Relaxed structures: Pm-3n W(110) on F-43m SiGe(110)

2 cells of W(110) on 3 of SiGe(110), with [1-10] along [1-1-2]; the film is strained by −4.9% and −4.9% in the plane and +4.7% along its normal. The learned potential PET-MAD placed the film on the substrate, for up to three pairs of terminations. DFT then relaxed up to 6 Å on each side of the interface, with the rest of the substrate held and the rest of the film rigid, and the same atoms of each slab alone.

The interface (Ge36H6Si36W64), relaxed in r2SCAN+rVV10:
142
Lattice="3.9106 5.5305 0 -7.8213 5.5305 0 0 0 51.2" pbc="T T F"
H -1.949 3.64 6.536
H 1.962 3.64 6.536
H -1.949 9.171 6.536
H 0.014 0.519 6.566
H -3.897 6.05 6.566
H 0.014 6.05 6.566
Si 0.007 1.399 7.773
Ge -1.948 2.748 7.788
Si -3.903 6.929 7.773
Si 0.007 6.929 7.773
Ge -5.858 8.278 7.788
Ge -1.948 8.278 7.788
Si -5.86 4.153 9.707
Si -1.95 4.153 9.707
Si 1.961 4.153 9.707
Ge -7.814 5.533 9.708
Ge -3.903 5.533 9.708
Ge 0.007 5.533 9.708
Si 0.003 1.384 11.661
Ge -1.952 2.767 11.663
Si -3.908 6.914 11.661
Si 0.003 6.914 11.661
Ge -5.862 8.297 11.663
Ge -1.952 8.297 11.663
Ge 0 0 13.617
Si -5.866 4.148 13.617
Si -1.955 4.148 13.617
Si 1.955 4.148 13.617
Ge -3.911 5.53 13.617
Ge 0 5.531 13.617
Si 0 1.383 15.572
Ge -1.955 2.765 15.572
Ge 1.955 2.765 15.572
Si -3.911 6.913 15.572
Si 0 6.913 15.572
Ge -1.955 8.296 15.572
Ge 0 0 17.527
Si -5.866 4.148 17.527
Si -1.955 4.148 17.527
Si 1.955 4.148 17.527
Ge -3.911 5.53 17.527
Ge 0 5.531 17.527
Si 0 1.383 19.483
Ge -1.955 2.765 19.483
Ge 1.955 2.765 19.483
Si -3.911 6.913 19.483
Si 0 6.913 19.483
Ge -1.955 8.296 19.483
Ge 0 0 21.438
Si -5.866 4.148 21.438
Si -1.955 4.148 21.438
Si 1.955 4.148 21.438
Ge -3.911 5.53 21.438
Ge 0 5.531 21.438
Si 0 1.383 23.393
Ge -1.955 2.765 23.393
Ge 1.955 2.765 23.393
Si -3.911 6.913 23.393
Si 0 6.913 23.393
Ge -1.955 8.296 23.393
Si -1.942 4.177 25.282
Ge -3.94 5.496 25.259
Si -2.003 9.7 25.345
Si 1.961 4.14 25.408
Ge 0.016 5.528 25.358
Ge -0.013 0.067 25.49
Ge -1.771 2.54 27.019
Si -3.842 7.02 27.047
Si 0.004 6.987 27.252
Ge -5.821 8.322 27.435
Ge -1.915 8.498 27.45
Si 0.146 1.184 27.792
Ge -4.043 5.347 28.71
Si -2.105 3.995 28.871
Ge 3.063 4.668 29.072
Ge -0.458 5.774 29.282
W -2.015 1.547 29.55
Si -2.375 7.212 29.724
W -6.113 4.34 29.821
Si 1.693 2.895 30.185
W 0.266 0.92 30.75
W -3.738 3.535 30.786
W -0.642 3.678 30.869
W -4.605 6.547 30.915
W 1.701 5.116 31.6
W -0.271 6.496 31.771
W -4.18 9.259 31.791
W -2.21 7.91 32.03
W -1.757 2.298 32.611
W -2.706 5.08 32.606
W 1.184 2.289 32.723
W -5.622 5.106 32.698
W -0.288 0.238 33.61
W -0.278 4.391 33.61
W -4.135 3.049 33.663
W -4.196 7.154 33.697
W 1.193 6.458 34.546
W 2.16 3.716 34.581
W -1.73 6.458 34.572
W -2.709 9.252 34.586
W -0.279 2.321 35.48
W -2.223 3.711 35.506
W -4.18 5.091 35.536
W -6.142 6.467 35.514
W 0.219 5.099 36.459
W 3.141 5.081 36.459
W -0.769 7.846 36.459
W -3.691 7.864 36.459
W -2.23 1.636 37.383
W 1.681 3.017 37.386
W -6.141 4.401 37.383
W -2.229 5.782 37.386
W 0.22 0.951 38.311
W -3.691 3.717 38.311
W -0.768 3.699 38.31
W -4.679 6.464 38.31
W 1.684 5.092 39.26
W -0.267 6.476 39.262
W -2.226 7.858 39.26
W -4.178 9.242 39.262
W -1.749 2.313 40.181
W 1.193 2.324 40.171
W -5.66 5.078 40.181
W -2.718 5.089 40.171
W -0.268 0.256 41.083
W -4.179 3.022 41.083
W -0.267 4.405 41.086
W -4.178 7.17 41.086
W 2.199 3.743 42.042
W -1.711 6.508 42.042
W 1.197 6.471 42.182
W -2.713 9.236 42.182
W -2.219 3.726 42.846
W -6.129 6.491 42.846
W -0.254 2.332 42.851
W -4.165 5.098 42.851
W 0.108 4.928 43.924
W 3.152 5.086 43.89
W -3.803 7.693 43.924
W -0.759 7.851 43.89
W 1.768 3.137 44.76
W -2.143 5.902 44.76

The strained slab of Pm-3n W(110) alone (W64), relaxed in r2SCAN+rVV10:
64
Lattice="3.9106 5.5305 0 -7.8213 5.5305 0 0 0 28" pbc="T T F"
W 1.655 7.058 6.623
W -2.256 9.822 6.623
W -0.01 0.556 7.397
W -3.921 3.321 7.397
W -0.827 3.547 7.522
W -4.738 6.312 7.522
W 1.574 4.887 8.479
W -0.363 6.26 8.48
W -2.337 7.652 8.479
W -4.274 9.025 8.48
W 1.114 2.145 9.048
W -2.796 4.91 9.048
W -1.819 2.145 9.299
W -5.729 4.91 9.299
W -0.388 4.168 10.295
W 3.543 5.58 10.255
W -4.299 6.933 10.295
W -0.367 8.345 10.255
W 2.044 3.46 11.161
W -1.867 6.225 11.161
W 1.081 6.246 11.186
W -2.83 9.011 11.186
W -0.386 2.091 12.129
W -2.346 3.479 12.129
W -4.297 4.856 12.129
W -6.257 6.244 12.129
W 3.026 4.847 13.073
W 0.104 4.865 13.072
W -3.807 7.63 13.072
W -0.885 7.612 13.073
W 1.566 2.783 14
W -2.345 5.548 14
W 1.565 6.932 13.997
W -2.346 9.698 13.997
W 0.105 0.718 14.925
W -3.806 3.483 14.925
W -0.884 3.465 14.924
W -4.794 6.23 14.924
W 1.569 4.858 15.874
W -0.383 6.242 15.876
W -2.342 7.624 15.874
W -4.293 9.008 15.876
W -1.865 2.079 16.795
W 1.077 2.09 16.785
W -5.776 4.844 16.795
W -2.833 4.855 16.785
W -0.383 4.171 17.7
W 3.527 5.553 17.697
W -4.293 6.936 17.7
W -0.384 8.318 17.697
W 2.084 3.509 18.656
W -1.827 6.274 18.656
W 1.082 6.237 18.796
W -2.829 9.002 18.796
W -0.37 2.098 19.464
W -2.334 3.492 19.46
W -4.28 4.864 19.464
W -6.245 6.257 19.46
W -0.008 4.694 20.538
W 3.037 4.852 20.504
W -3.918 7.459 20.538
W -0.874 7.617 20.504
W 1.653 2.903 21.373
W -2.258 5.668 21.373

The interface (Ge36H6Si36W64), relaxed in r2SCAN+rVV10:
142
Lattice="3.9106 5.5305 0 -7.8213 5.5305 0 0 0 51.2" pbc="T T F"
H -1.949 3.64 6.635
H 1.962 3.64 6.635
H -1.949 9.171 6.635
H 0.014 0.519 6.665
H -3.897 6.05 6.665
H 0.014 6.05 6.665
Si 0.007 1.399 7.872
Ge -1.948 2.748 7.887
Si -3.903 6.929 7.872
Si 0.007 6.929 7.872
Ge -5.858 8.278 7.887
Ge -1.948 8.278 7.887
Si -5.86 4.153 9.806
Si -1.95 4.153 9.806
Si 1.961 4.153 9.806
Ge -7.814 5.533 9.807
Ge -3.903 5.533 9.807
Ge 0.007 5.533 9.807
Si 0.003 1.384 11.76
Ge -1.952 2.767 11.761
Si -3.908 6.914 11.76
Si 0.003 6.914 11.76
Ge -5.862 8.297 11.761
Ge -1.952 8.297 11.761
Ge 0 0 13.715
Si -5.866 4.148 13.715
Si -1.955 4.148 13.715
Si 1.955 4.148 13.715
Ge -3.911 5.53 13.715
Ge 0 5.531 13.715
Si 0 1.383 15.671
Ge -1.955 2.765 15.671
Ge 1.955 2.765 15.671
Si -3.911 6.913 15.671
Si 0 6.913 15.671
Ge -1.955 8.296 15.671
Ge 0 0 17.626
Si -5.866 4.148 17.626
Si -1.955 4.148 17.626
Si 1.955 4.148 17.626
Ge -3.911 5.53 17.626
Ge 0 5.531 17.626
Si 0 1.383 19.581
Ge -1.955 2.765 19.581
Ge 1.955 2.765 19.581
Si -3.911 6.913 19.581
Si 0 6.913 19.581
Ge -1.955 8.296 19.581
Ge 0 0 21.537
Si -5.866 4.148 21.537
Si -1.955 4.148 21.537
Si 1.955 4.148 21.537
Ge -3.911 5.53 21.537
Ge 0 5.531 21.537
Si 0 1.383 23.492
Ge -1.955 2.765 23.492
Ge 1.955 2.765 23.492
Si -3.911 6.913 23.492
Si 0 6.913 23.492
Ge -1.955 8.296 23.492
Si -1.953 4.158 25.419
Si 1.957 4.178 25.427
Ge -3.914 5.506 25.431
Ge -0.009 5.527 25.419
Ge -7.795 5.522 25.459
Si -1.965 9.655 25.496
Ge -1.916 2.697 27.291
Si -0.078 7 27.282
Ge -5.846 8.299 27.342
Si -3.917 6.906 27.357
Si 0.014 1.32 27.46
Ge -1.986 8.405 27.586
Ge -0.368 5.902 29.319
Si -1.482 3.63 29.404
Ge -4.326 5.722 29.392
Si 2.383 3.801 29.471
Ge -0.234 0.74 29.855
Si -1.686 8.877 30.099
W 0.509 4.509 31.146
W -2.399 5.051 31.141
W -3.507 7.504 31.117
W -6.227 7.6 31.138
W -1.086 2.525 31.714
W -0.808 7 31.725
W -5.003 5.304 31.845
W -4.681 9.852 31.81
W -3.329 3.45 32.944
W 1.447 6.099 32.967
W -7.26 6.234 33.01
W -2.429 8.881 32.962
W 1.018 3.401 33.806
W -0.947 4.773 33.785
W -2.89 6.173 33.793
W -4.838 7.564 33.798
W -1.414 2.05 34.709
W -5.319 4.798 34.742
W -0.469 7.513 34.7
W -4.371 10.297 34.749
W -2.896 4.085 35.704
W 1.02 5.481 35.71
W -6.803 6.853 35.72
W -2.885 8.245 35.711
W -0.441 3.409 36.639
W -4.351 6.174 36.639
W -1.432 6.158 36.639
W -5.342 8.923 36.639
W 2.976 6.167 37.577
W 1.017 7.546 37.58
W -0.935 8.932 37.577
W -2.893 10.311 37.58
W -2.396 4.792 38.518
W 0.524 4.776 38.517
W -3.387 7.541 38.517
W -6.306 7.558 38.518
W -0.938 2.71 39.442
W -4.849 5.475 39.442
W -0.937 6.857 39.444
W -4.847 9.622 39.444
W -3.383 3.398 40.382
W -7.293 6.163 40.382
W 1.511 6.167 40.383
W -2.4 8.932 40.383
W 1.022 3.399 41.296
W -0.935 4.779 41.299
W -2.889 6.164 41.296
W -4.846 7.544 41.299
W -1.403 2.046 42.21
W -5.314 4.811 42.21
W -0.464 7.518 42.211
W -4.375 10.283 42.211
W -2.882 4.103 43.213
W 1.014 5.458 43.214
W -6.793 6.868 43.213
W -2.896 8.223 43.214
W -0.411 3.446 44.124
W -1.457 6.11 44.121
W -4.321 6.211 44.124
W -5.368 8.875 44.121
W 2.984 6.164 44.817
W 1.024 7.54 44.812
W -0.927 8.93 44.817
W -2.887 10.306 44.812

The strained slab of Pm-3n W(110) alone (W64), relaxed in r2SCAN+rVV10:
64
Lattice="3.9106 5.5305 0 -7.8213 5.5305 0 0 0 26.88" pbc="T T F"
W 0.435 4.412 6.571
W -2.25 4.762 6.571
W -3.476 7.176 6.571
W -6.161 7.527 6.571
W -0.974 2.419 7.277
W -4.885 5.184 7.277
W -0.841 6.755 7.277
W -4.752 9.52 7.277
W -3.328 3.239 8.338
W 1.512 5.935 8.338
W -7.238 6.004 8.338
W -2.399 8.7 8.338
W 1.047 3.205 9.222
W -0.908 4.587 9.222
W -2.863 5.97 9.222
W -4.819 7.352 9.222
W -1.394 1.826 10.159
W -5.305 4.591 10.159
W -0.422 7.348 10.158
W -4.333 10.114 10.158
W -2.86 3.899 11.111
W 1.044 5.275 11.111
W -6.771 6.664 11.111
W -2.867 8.04 11.111
W -0.413 3.213 12.053
W -4.324 5.978 12.053
W -1.404 5.962 12.053
W -5.315 8.727 12.053
W 3.004 5.971 12.991
W 1.045 7.35 12.994
W -0.907 8.736 12.991
W -2.866 10.115 12.994
W -2.368 4.597 13.932
W 0.551 4.58 13.931
W -3.359 7.346 13.931
W -6.279 7.362 13.932
W -0.911 2.514 14.856
W -4.822 5.279 14.856
W -0.909 6.662 14.858
W -4.82 9.427 14.858
W -3.355 3.202 15.796
W -7.266 5.967 15.796
W 1.538 5.971 15.797
W -2.372 8.737 15.797
W 1.05 3.204 16.71
W -0.907 4.583 16.713
W -2.861 5.969 16.71
W -4.818 7.348 16.713
W -1.376 1.851 17.624
W -5.287 4.616 17.624
W -0.436 7.323 17.625
W -4.347 10.088 17.625
W -2.854 3.908 18.627
W 1.042 5.262 18.628
W -6.765 6.673 18.627
W -2.869 8.028 18.628
W -0.383 3.251 19.538
W -1.43 5.915 19.535
W -4.294 6.016 19.538
W -5.341 8.68 19.535
W 3.011 5.969 20.231
W 1.052 7.345 20.226
W -0.899 8.734 20.231
W -2.859 10.11 20.226
